Relaxed point defects in WC (P-6m2)

Each is one defect in a periodic cell, named by the atoms that it adds and removes. Nearby atoms may have rearranged, and its site needn't be the most stable one. Unless it was free, the lattice is the bulk crystal's, which may come from another functional.

Os in place of one W atom (C32OsW31), relaxed in r2SCAN:
64
Lattice="-7.2811 2.5223 -5.6716 1.4562 7.5668 -5.6716 7.2811 -2.5223 -5.6716" pbc="T T T"
W 0.007 5.042 -14.179
W 2.907 5.044 -14.179
W -1.455 7.574 -14.179
W 1.455 7.566 -14.177
C 1.459 4.198 -12.759
C 4.372 4.21 -12.76
C 0.003 6.728 -12.767
C 2.907 6.729 -12.767
W -1.452 2.524 -11.343
W 1.451 2.523 -11.343
W -2.911 5.045 -11.343
W 0.001 5.043 -11.343
W 2.911 5.048 -11.343
W 5.826 5.041 -11.343
W -4.365 7.57 -11.343
W -1.457 7.569 -11.343
C 0 1.683 -9.946
C 2.914 1.682 -9.93
C -1.458 4.199 -9.926
C 1.459 4.198 -9.928
C 4.372 4.21 -9.926
C 7.278 4.202 -9.944
C -2.918 6.727 -9.926
C 0.003 6.728 -9.92
C 2.907 6.729 -9.919
C -4.368 9.247 -9.946
W 2.909 0.007 -8.509
W -4.372 2.529 -8.506
W -1.46 2.518 -8.508
W 1.46 2.516 -8.509
W 4.37 2.523 -8.508
W -5.821 5.038 -8.506
W -2.911 5.045 -8.507
W 0.007 5.042 -8.508
W 2.907 5.044 -8.507
W -1.455 7.574 -8.508
W 1.455 7.566 -8.51
C 4.368 -0.84 -7.087
C 7.281 -0.84 -7.069
C -2.916 1.687 -7.087
C 0 1.675 -7.096
C 2.912 1.681 -7.09
C 5.823 1.677 -7.089
C -4.367 4.205 -7.085
C -1.449 4.204 -7.088
C 1.456 4.203 -7.087
C 4.363 4.205 -7.089
C -0.003 6.724 -7.071
C 2.913 6.725 -7.069
W -0.001 0 -5.672
W 2.911 0.001 -5.672
W -4.37 2.517 -5.672
W -1.454 2.52 -5.672
W 1.456 2.52 -5.672
W -2.909 5.047 -5.672
W -0.003 5.047 -5.672
Os 1.455 7.566 -5.672
C 4.368 -0.84 -4.256
C -2.916 1.687 -4.256
C 2.912 1.681 -4.253
C -1.449 4.204 -4.255
C 1.456 4.203 -4.256
C 0 1.675 -4.248
W -1.46 2.518 -2.835
